Relaxed structures: amorphous Zr0.6Ca0.4O0.97N0.42 on 4H-SiC

The learned potential PET-MAD made the insulator by melting and quenching. DFT then relaxed each cell, the stacks only partly.

A periodic stack with two interfaces, and hydrogen caps where the channel is cut (C120Ca16H24N20O46Si120Zr24), relaxed in r2SCAN:
370
Lattice="9.2284 5.328 0 -9.2284 5.328 0 0 0 46.0893" pbc="T T T"
Si -6.134 5.259 0.029
Si -4.622 7.95 0.008
Si 1.547 2.62 0.356
Si 3.093 5.304 0.421
C 7.696 4.443 0.549
C -3.039 1.764 0.591
C -0.008 1.768 0.618
C -1.522 4.445 0.556
C 1.536 4.413 0.648
C -6.148 7.057 0.648
C -3.081 7.098 0.621
C 0.001 7.091 0.566
C 3.084 7.097 0.586
C 1.535 9.742 0.616
C -4.598 4.417 0.654
C 4.63 4.41 0.666
Si -3.063 1.782 2.477
Si -0.01 1.768 2.535
Si -4.605 4.431 2.506
Si -1.543 4.448 2.459
Si -3.069 7.1 2.489
Si -0.012 7.106 2.46
Si 3.079 7.113 2.532
Si -1.531 9.766 2.462
Si 1.529 9.754 2.493
Si 1.525 4.439 2.589
Si 4.631 4.434 2.563
Si -6.146 7.085 2.558
C -1.538 0.888 3.142
C 1.538 0.888 3.142
C -6.152 3.552 3.142
C -3.076 3.552 3.142
C 0 3.552 3.142
C 3.076 3.552 3.142
C 6.152 3.552 3.142
C -4.614 6.216 3.142
C -1.538 6.216 3.142
C 1.538 6.216 3.142
C 4.614 6.216 3.142
C 0 8.88 3.142
Si -1.538 0.888 5.036
Si 1.538 0.888 5.036
Si -6.152 3.552 5.036
Si -3.076 3.552 5.036
Si 0 3.552 5.036
Si 3.076 3.552 5.036
Si 6.152 3.552 5.036
Si -4.614 6.216 5.036
Si -1.538 6.216 5.036
Si 1.538 6.216 5.036
Si 4.614 6.216 5.036
Si 0 8.88 5.036
C -3.076 1.776 5.666
C 0 1.776 5.666
C 3.076 1.776 5.666
C -7.69 4.44 5.666
C -4.614 4.44 5.666
C -1.538 4.44 5.666
C 1.538 4.44 5.666
C 4.614 4.44 5.666
C 7.69 4.44 5.666
C -3.076 7.104 5.666
C 0 7.104 5.666
C 3.076 7.104 5.666
Si -3.076 1.776 7.554
Si 0 1.776 7.554
Si 3.076 1.776 7.554
Si -7.69 4.44 7.554
Si -4.614 4.44 7.554
Si -1.538 4.44 7.554
Si 1.538 4.44 7.554
Si 4.614 4.44 7.554
Si 7.69 4.44 7.554
Si -3.076 7.104 7.554
Si 0 7.104 7.554
Si 3.076 7.104 7.554
C 0 0 8.178
C -4.614 2.664 8.178
C -1.538 2.664 8.178
C 1.538 2.664 8.178
C 4.614 2.664 8.178
C -6.152 5.328 8.178
C -3.076 5.328 8.178
C 0 5.328 8.178
C 3.076 5.328 8.178
C 6.152 5.328 8.178
C -1.538 7.992 8.178
C 1.538 7.992 8.178
Si 0 0 10.071
Si -4.614 2.664 10.071
Si -1.538 2.664 10.071
Si 1.538 2.664 10.071
Si 4.614 2.664 10.071
Si -6.152 5.328 10.071
Si -3.076 5.328 10.071
Si 0 5.328 10.071
Si 3.076 5.328 10.071
Si 6.152 5.328 10.071
Si -1.538 7.992 10.071
Si 1.538 7.992 10.071
C -3.076 1.776 10.702
C 0 1.776 10.702
C 3.076 1.776 10.702
C -7.69 4.44 10.702
C -4.614 4.44 10.702
C -1.538 4.44 10.702
C 1.538 4.44 10.702
C 4.614 4.44 10.702
C 7.69 4.44 10.702
C -3.076 7.104 10.702
C 0 7.104 10.702
C 3.076 7.104 10.702
H -3.076 1.776 11.772
H 0 1.776 11.772
H 3.076 1.776 11.772
H -7.69 4.44 11.772
H -4.614 4.44 11.772
H -1.538 4.44 11.772
H 1.538 4.44 11.772
H 4.614 4.44 11.772
H 7.69 4.44 11.772
H -3.076 7.104 11.772
H 0 7.104 11.772
H 3.076 7.104 11.772
H -3.076 1.776 15.632
H 0 1.776 15.632
H 3.076 1.776 15.632
H -7.69 4.44 15.632
H -4.614 4.44 15.632
H -1.538 4.44 15.632
H 1.538 4.44 15.632
H 4.614 4.44 15.632
H 7.69 4.44 15.632
H -3.076 7.104 15.632
H 0 7.104 15.632
H 3.076 7.104 15.632
C -3.076 1.776 16.702
C 0 1.776 16.702
C 3.076 1.776 16.702
C -7.69 4.44 16.702
C -4.614 4.44 16.702
C -1.538 4.44 16.702
C 1.538 4.44 16.702
C 4.614 4.44 16.702
C 7.69 4.44 16.702
C -3.076 7.104 16.702
C 0 7.104 16.702
C 3.076 7.104 16.702
Si 0 0 17.333
Si -4.614 2.664 17.333
Si -1.538 2.664 17.333
Si 1.538 2.664 17.333
Si 4.614 2.664 17.333
Si -6.152 5.328 17.333
Si -3.076 5.328 17.333
Si 0 5.328 17.333
Si 3.076 5.328 17.333
Si 6.152 5.328 17.333
Si -1.538 7.992 17.333
Si 1.538 7.992 17.333
C 0 0 19.227
C -4.614 2.664 19.227
C -1.538 2.664 19.227
C 1.538 2.664 19.227
C 4.614 2.664 19.227
C -6.152 5.328 19.227
C -3.076 5.328 19.227
C 0 5.328 19.227
C 3.076 5.328 19.227
C 6.152 5.328 19.227
C -1.538 7.992 19.227
C 1.538 7.992 19.227
Si -3.076 1.776 19.85
Si 0 1.776 19.85
Si 3.076 1.776 19.85
Si -7.69 4.44 19.85
Si -4.614 4.44 19.85
Si -1.538 4.44 19.85
Si 1.538 4.44 19.85
Si 4.614 4.44 19.85
Si 7.69 4.44 19.85
Si -3.076 7.104 19.85
Si 0 7.104 19.85
Si 3.076 7.104 19.85
C -3.076 1.776 21.738
C 0 1.776 21.738
C 3.076 1.776 21.738
C -7.69 4.44 21.738
C -4.614 4.44 21.738
C -1.538 4.44 21.738
C 1.538 4.44 21.738
C 4.614 4.44 21.738
C 7.69 4.44 21.738
C -3.076 7.104 21.738
C 0 7.104 21.738
C 3.076 7.104 21.738
Si -1.538 0.888 22.369
Si 1.538 0.888 22.369
Si -6.152 3.552 22.369
Si -3.076 3.552 22.369
Si 0 3.552 22.369
Si 3.076 3.552 22.369
Si 6.152 3.552 22.369
Si -4.614 6.216 22.369
Si -1.538 6.216 22.369
Si 1.538 6.216 22.369
Si 4.614 6.216 22.369
Si 0 8.88 22.369
C -1.538 0.888 24.262
C 1.538 0.888 24.262
C -6.152 3.552 24.262
C -3.076 3.552 24.262
C 0 3.552 24.262
C 3.076 3.552 24.262
C 6.152 3.552 24.262
C -4.614 6.216 24.262
C -1.538 6.216 24.262
C 1.538 6.216 24.262
C 4.614 6.216 24.262
C 0 8.88 24.262
Si -0.005 1.785 24.895
Si 3.071 1.773 24.88
Si -7.69 4.446 24.913
Si -4.612 4.433 24.899
Si -1.539 4.436 24.885
Si 1.54 4.446 24.901
Si 4.613 4.443 24.893
Si 7.695 4.442 24.893
Si -3.076 7.107 24.882
Si 0.002 7.101 24.896
Si 3.079 7.105 24.915
Si 6.141 7.107 24.898
C -0.025 1.825 26.776
C 3.063 1.779 26.758
C -4.602 4.445 26.797
C -1.549 4.44 26.768
C 4.615 4.446 26.788
C -7.693 4.473 26.808
C 1.547 4.457 26.805
C 7.699 4.46 26.785
C -3.078 7.125 26.776
C -0.008 7.097 26.777
C 3.071 7.115 26.803
C 6.115 7.115 26.786
Si -0.005 0.066 27.434
Si -1.595 2.671 27.415
Si 1.529 2.68 27.382
Si 4.594 2.662 27.356
Si -6.133 5.336 27.401
Si -3.062 5.349 27.359
Si -0.009 5.311 27.399
Si 3.083 5.345 27.449
Si 6.16 5.346 27.373
Si -1.525 8.014 27.37
Si 1.521 8.01 27.451
Si 4.583 8.007 27.5
O -0.075 0.245 29.033
O 1.584 2.65 29.028
O 4.502 2.648 29.017
O -0.138 5.203 29.047
O -5.911 5.421 29.048
O -2.965 5.434 29.033
O 6.149 5.382 29.034
O -1.508 7.982 29.035
O -1.784 2.635 29.057
O 3.202 5.343 29.101
N 1.511 8.005 29.125
N -4.683 2.734 29.267
Zr -1.273 6.36 30.174
Zr 2.937 1.749 30.315
Zr 4.88 4.289 30.322
Zr 2.861 7.214 30.307
Ca -0.119 2.18 30.397
Zr -4.258 4.556 30.399
Ca 0.087 9.296 30.426
Zr 6.165 6.991 30.515
O 1.375 0.968 31.377
O 0.255 6.902 31.375
N 4.536 5.968 31.473
N -2.686 8.854 31.642
N 3.702 3.212 31.656
O -3.37 3.312 31.658
N -5.243 5.813 31.654
O -2.529 5.855 31.684
N -1.711 1.113 32.032
N 2.642 8.497 32.04
Zr -3.876 7.274 32.383
Zr -6.949 5.076 32.703
Zr 7.358 4.772 33.057
Zr 0.942 7.452 33.126
O 0.186 9.431 33.09
Zr 3.795 4.755 33.237
Ca -3.693 2.17 33.596
O 2.406 6.077 33.683
O 5.577 5.216 34.131
O -0.232 6.368 34.222
Ca -2.212 5.514 34.334
O -3.774 7.165 34.313
O 2.806 3.406 34.403
O -6.389 5.604 34.515
O -3.407 3.798 35.121
Ca 1.026 4.732 35.151
Ca -5.614 3.932 35.681
Zr -5.552 7.368 35.664
O 7.637 4.662 36.123
O -1.252 4.95 36.442
N 4.562 6.872 36.508
O 1.596 8.51 36.579
N 4.533 3.528 36.843
Zr 5.7 5.157 36.895
O -4.6 5.639 36.904
O 2.176 2.01 37
Zr -2.876 4.21 37.124
O 1.671 5.346 37.084
Zr -0.116 9.287 37.249
Zr 2.95 6.932 37.629
O -2.189 2.581 38.227
Zr 2.579 3.724 38.301
Ca -0.217 5.6 38.411
Ca -3.486 7.564 38.391
Ca -6.348 5.622 38.487
O -0.808 7.96 38.519
O -8.885 5.393 38.655
O 3.42 8.668 38.807
O 6.241 4.735 38.893
N -2.68 5.302 39.081
Zr -0.464 2.009 39.169
N 0.731 3.537 39.227
N 3.278 5.59 39.168
O 3.657 2.277 39.409
Ca -3.741 3.054 39.902
Ca -1.04 9.609 40.311
Zr 4.758 5.193 40.604
Ca 2.53 7.956 40.715
Zr -2.396 5.726 41.002
O -0.91 1.771 41.074
O -0.497 5.907 41.548
N 4.557 6.983 41.517
Ca -5.787 7.284 41.558
O -3.517 7.177 41.735
O 6.638 4.711 41.764
O 0.492 8.624 41.841
O -2.815 3.998 41.91
N -6.1 4.726 41.894
N 3.983 4.128 42.181
Ca -0.399 3.744 42.625
Ca 6.691 6.766 42.821
Zr 5.759 3.476 43.102
Zr -4.492 4.246 43.229
Zr -7.704 4.455 43.2
Zr -0.123 7.065 43.298
Ca 3.531 6.116 43.456
N 0.315 5.282 44.276
N 4.685 7.935 44.34
N -1.648 7.96 44.257
N 1.58 7.992 44.259
O 0.193 0.155 44.4
O -1.362 2.636 44.37
O 5.884 5.23 44.432
O -3.238 5.327 44.429
O 4.445 2.674 44.515
O -6.109 5.215 44.493
Si 0.016 5.323 45.935
Si -4.551 2.66 46.013
Si -1.521 2.684 45.968
Si -9.202 5.327 46.014
Si -3.088 5.33 46.036
Si 6.145 5.327 46.041
Si -1.564 7.977 45.959
Si 1.526 7.98 45.981

A periodic stack with two interfaces, and hydrogen caps where the channel is cut (C120Ca16H24N20O46Si120Zr24), relaxed in r2SCAN:
370
Lattice="9.2284 5.328 0 -9.2284 5.328 0 0 0 46.3279" pbc="T T T"
Si -1.507 2.705 0
Si 1.516 2.704 0.015
Si 0.094 5.404 0.029
Si -1.526 7.966 0.003
Si 1.581 8.025 0.005
Si -0.013 10.641 -0.004
Si -3.047 5.306 0.119
Si -6.199 5.384 0.086
C -3.071 1.788 0.529
C 0 1.775 0.626
C 3.073 1.823 0.628
C 4.651 4.414 0.574
C -4.638 4.457 0.637
C 1.581 4.454 0.643
C 3.099 7.089 0.59
C 0.029 7.161 0.635
C -1.556 9.756 0.597
C -7.696 4.447 0.663
C -1.474 4.463 0.658
C -3.051 7.091 0.659
Si -0.001 1.776 2.513
Si 3.075 1.789 2.522
Si -4.624 4.438 2.526
Si -1.518 4.443 2.529
Si 1.549 4.441 2.516
Si 4.621 4.434 2.488
Si 7.683 4.436 2.501
Si -3.07 7.106 2.533
Si 0.005 7.116 2.523
Si 3.081 7.098 2.495
Si 6.152 7.101 2.481
Si 1.533 9.765 2.532
C -1.538 0.888 3.142
C 1.538 0.888 3.142
C -6.152 3.552 3.142
C -3.076 3.552 3.142
C 0 3.552 3.142
C 3.076 3.552 3.142
C 6.152 3.552 3.142
C -4.614 6.216 3.142
C -1.538 6.216 3.142
C 1.538 6.216 3.142
C 4.614 6.216 3.142
C 0 8.88 3.142
Si -1.538 0.888 5.036
Si 1.538 0.888 5.036
Si -6.152 3.552 5.036
Si -3.076 3.552 5.036
Si 0 3.552 5.036
Si 3.076 3.552 5.036
Si 6.152 3.552 5.036
Si -4.614 6.216 5.036
Si -1.538 6.216 5.036
Si 1.538 6.216 5.036
Si 4.614 6.216 5.036
Si 0 8.88 5.036
C -3.076 1.776 5.666
C 0 1.776 5.666
C 3.076 1.776 5.666
C -7.69 4.44 5.666
C -4.614 4.44 5.666
C -1.538 4.44 5.666
C 1.538 4.44 5.666
C 4.614 4.44 5.666
C 7.69 4.44 5.666
C -3.076 7.104 5.666
C 0 7.104 5.666
C 3.076 7.104 5.666
Si -3.076 1.776 7.554
Si 0 1.776 7.554
Si 3.076 1.776 7.554
Si -7.69 4.44 7.554
Si -4.614 4.44 7.554
Si -1.538 4.44 7.554
Si 1.538 4.44 7.554
Si 4.614 4.44 7.554
Si 7.69 4.44 7.554
Si -3.076 7.104 7.554
Si 0 7.104 7.554
Si 3.076 7.104 7.554
C 0 0 8.178
C -4.614 2.664 8.178
C -1.538 2.664 8.178
C 1.538 2.664 8.178
C 4.614 2.664 8.178
C -6.152 5.328 8.178
C -3.076 5.328 8.178
C 0 5.328 8.178
C 3.076 5.328 8.178
C 6.152 5.328 8.178
C -1.538 7.992 8.178
C 1.538 7.992 8.178
Si 0 0 10.071
Si -4.614 2.664 10.071
Si -1.538 2.664 10.071
Si 1.538 2.664 10.071
Si 4.614 2.664 10.071
Si -6.152 5.328 10.071
Si -3.076 5.328 10.071
Si 0 5.328 10.071
Si 3.076 5.328 10.071
Si 6.152 5.328 10.071
Si -1.538 7.992 10.071
Si 1.538 7.992 10.071
C -3.076 1.776 10.702
C 0 1.776 10.702
C 3.076 1.776 10.702
C -7.69 4.44 10.702
C -4.614 4.44 10.702
C -1.538 4.44 10.702
C 1.538 4.44 10.702
C 4.614 4.44 10.702
C 7.69 4.44 10.702
C -3.076 7.104 10.702
C 0 7.104 10.702
C 3.076 7.104 10.702
H -3.076 1.776 11.772
H 0 1.776 11.772
H 3.076 1.776 11.772
H -7.69 4.44 11.772
H -4.614 4.44 11.772
H -1.538 4.44 11.772
H 1.538 4.44 11.772
H 4.614 4.44 11.772
H 7.69 4.44 11.772
H -3.076 7.104 11.772
H 0 7.104 11.772
H 3.076 7.104 11.772
H -3.076 1.776 15.632
H 0 1.776 15.632
H 3.076 1.776 15.632
H -7.69 4.44 15.632
H -4.614 4.44 15.632
H -1.538 4.44 15.632
H 1.538 4.44 15.632
H 4.614 4.44 15.632
H 7.69 4.44 15.632
H -3.076 7.104 15.632
H 0 7.104 15.632
H 3.076 7.104 15.632
C -3.076 1.776 16.702
C 0 1.776 16.702
C 3.076 1.776 16.702
C -7.69 4.44 16.702
C -4.614 4.44 16.702
C -1.538 4.44 16.702
C 1.538 4.44 16.702
C 4.614 4.44 16.702
C 7.69 4.44 16.702
C -3.076 7.104 16.702
C 0 7.104 16.702
C 3.076 7.104 16.702
Si 0 0 17.333
Si -4.614 2.664 17.333
Si -1.538 2.664 17.333
Si 1.538 2.664 17.333
Si 4.614 2.664 17.333
Si -6.152 5.328 17.333
Si -3.076 5.328 17.333
Si 0 5.328 17.333
Si 3.076 5.328 17.333
Si 6.152 5.328 17.333
Si -1.538 7.992 17.333
Si 1.538 7.992 17.333
C 0 0 19.227
C -4.614 2.664 19.227
C -1.538 2.664 19.227
C 1.538 2.664 19.227
C 4.614 2.664 19.227
C -6.152 5.328 19.227
C -3.076 5.328 19.227
C 0 5.328 19.227
C 3.076 5.328 19.227
C 6.152 5.328 19.227
C -1.538 7.992 19.227
C 1.538 7.992 19.227
Si -3.076 1.776 19.85
Si 0 1.776 19.85
Si 3.076 1.776 19.85
Si -7.69 4.44 19.85
Si -4.614 4.44 19.85
Si -1.538 4.44 19.85
Si 1.538 4.44 19.85
Si 4.614 4.44 19.85
Si 7.69 4.44 19.85
Si -3.076 7.104 19.85
Si 0 7.104 19.85
Si 3.076 7.104 19.85
C -3.076 1.776 21.738
C 0 1.776 21.738
C 3.076 1.776 21.738
C -7.69 4.44 21.738
C -4.614 4.44 21.738
C -1.538 4.44 21.738
C 1.538 4.44 21.738
C 4.614 4.44 21.738
C 7.69 4.44 21.738
C -3.076 7.104 21.738
C 0 7.104 21.738
C 3.076 7.104 21.738
Si -1.538 0.888 22.369
Si 1.538 0.888 22.369
Si -6.152 3.552 22.369
Si -3.076 3.552 22.369
Si 0 3.552 22.369
Si 3.076 3.552 22.369
Si 6.152 3.552 22.369
Si -4.614 6.216 22.369
Si -1.538 6.216 22.369
Si 1.538 6.216 22.369
Si 4.614 6.216 22.369
Si 0 8.88 22.369
C -1.538 0.888 24.262
C 1.538 0.888 24.262
C -6.152 3.552 24.262
C -3.076 3.552 24.262
C 0 3.552 24.262
C 3.076 3.552 24.262
C 6.152 3.552 24.262
C -4.614 6.216 24.262
C -1.538 6.216 24.262
C 1.538 6.216 24.262
C 4.614 6.216 24.262
C 0 8.88 24.262
Si 7.687 4.447 24.837
Si 0.004 7.092 24.824
Si 0.006 1.774 24.907
Si 3.077 1.788 24.9
Si -7.679 4.433 24.877
Si -4.611 4.43 24.916
Si -1.553 4.42 24.91
Si 1.539 4.441 24.896
Si 4.601 4.448 24.941
Si -3.098 7.099 24.866
Si 3.083 7.105 24.927
Si 6.145 7.1 24.945
C -0.033 7.059 26.718
C 1.539 9.724 26.739
C -1.545 9.754 26.739
C 0.012 1.754 26.797
C 3.074 1.805 26.758
C -4.621 4.437 26.778
C -1.584 4.397 26.801
C 1.515 4.457 26.771
C -3.125 7.102 26.827
C 3.057 7.099 26.823
C 6.149 7.074 26.84
C 4.59 4.459 26.861
Si -1.564 7.967 26.98
Si 0.03 10.608 27.348
Si 1.548 2.688 27.389
Si -6.166 5.346 27.363
Si -0.061 5.271 27.366
Si 1.492 7.95 27.36
Si -1.537 2.607 27.486
Si 4.559 2.703 27.542
Si -3.11 5.303 27.452
Si 3.026 5.347 27.49
Si 6.165 5.301 27.493
Si -4.618 2.674 27.571
O 0.008 10.431 28.946
O 1.587 2.847 29.015
O -0.154 5.335 28.986
N -6.226 5.465 29.038
O 1.219 7.785 28.987
O -1.408 2.549 29.108
O 6.372 5.102 29.098
O -3.165 5.444 29.098
N -4.623 2.724 29.239
O 2.895 5.34 29.169
N 4.499 2.723 29.274
Ca 0.317 1.51 30.138
Ca 2.678 8.904 30.128
Zr -4.864 6.183 30.154
Ca -1.211 9.158 30.169
Ca 4.872 6.137 30.381
Zr 0.86 6.214 30.403
Zr 2.929 3.53 30.522
Ca -2.797 3.602 30.457
O -0.52 7.287 31.304
N 2.77 1.717 31.536
N 1.319 4.548 31.699
O 0.438 10.176 31.748
O -4.577 4.767 31.799
O 4.068 4.613 31.923
N 2.476 7.327 31.898
O 5.577 7.397 32.265
O -1.6 4.045 32.562
Zr -7.538 5.929 32.845
Zr -5.133 3.145 32.992
Zr 2.785 5.716 33.012
Ca 0.459 8.207 33.082
Zr 0.178 3.856 33.281
Ca -3.017 5.612 33.347
N 0.299 1.787 33.85
O -6.887 4.36 33.976
O 0.928 5.713 34.099
Ca -2.367 2.37 34.196
O -1.674 7.292 34.409
O -4.012 3.945 34.516
O 3.639 6.896 34.487
O -0.958 4.232 35.296
Zr -0.544 6.117 35.505
Zr 0.086 0.705 35.806
Ca -5.703 3.579 35.985
N 7.335 6.405 36.198
Ca -2.312 9.178 36.312
N 0.067 9.321 36.592
O 1.118 6.393 36.757
N 1.187 1.876 36.94
Ca 3.19 5.415 37.133
O -5.052 5.6 37.165
Ca -0.224 3.564 37.541
N -1.593 6.725 37.484
O 4.147 7.35 37.698
O 5.489 4.844 37.837
Zr 6.097 6.853 37.797
Zr 0.192 7.757 37.868
O -2.536 3.643 37.963
Zr -3.263 5.488 38.108
Zr -6.751 6.269 38.25
O 2.205 5.261 39.122
O 0.587 0.459 39.393
N 3.254 2.284 39.534
N -6.22 4.71 39.715
O 0.039 3.421 39.845
O 6.72 6.575 39.773
O 0.569 7.77 39.884
O -3.353 5.907 40.016
Ca 3.221 7.053 40.048
Ca 5.827 4.365 40.18
Zr -0.647 1.544 40.488
Ca -0.679 5.594 40.535
Zr 2.332 3.89 40.566
Zr 1.202 9.603 40.715
Zr -5.366 6.126 40.972
N 3.899 5.076 41.422
N 8.638 5.098 41.771
O 1.048 5.05 42.065
O 2.505 7.921 42.094
N -7.024 5.322 42.182
O -0.108 2.407 42.302
O 3.035 2.566 42.264
N -3.077 8.436 42.343
O -1.673 5.152 42.529
O -4.406 5.104 42.639
Zr 4.288 3.945 43.12
Ca -3.058 3.357 43.26
Zr 1.048 1.103 43.423
Zr -2.966 6.636 43.4
Zr -1.564 9.662 43.435
Zr -6.086 4.039 43.462
Zr -0.163 4.122 43.528
Zr 1.978 6.329 43.452
N 3.251 5.221 44.518
O 6.166 5.206 44.545
O -4.697 2.865 44.626
O -1.584 7.869 44.642
N -0.083 10.574 44.618
O 1.331 2.764 44.686
O -1.451 2.887 44.684
N 0.408 5.621 44.68
O -4.446 7.743 44.671
O 1.768 8.099 44.666
O -2.994 5.218 44.838
O -6.456 5.513 44.785
Si 3.127 5.293 46.247
Si 6.157 5.315 46.232
Si -4.626 2.694 46.287
Si -4.576 7.941 46.311
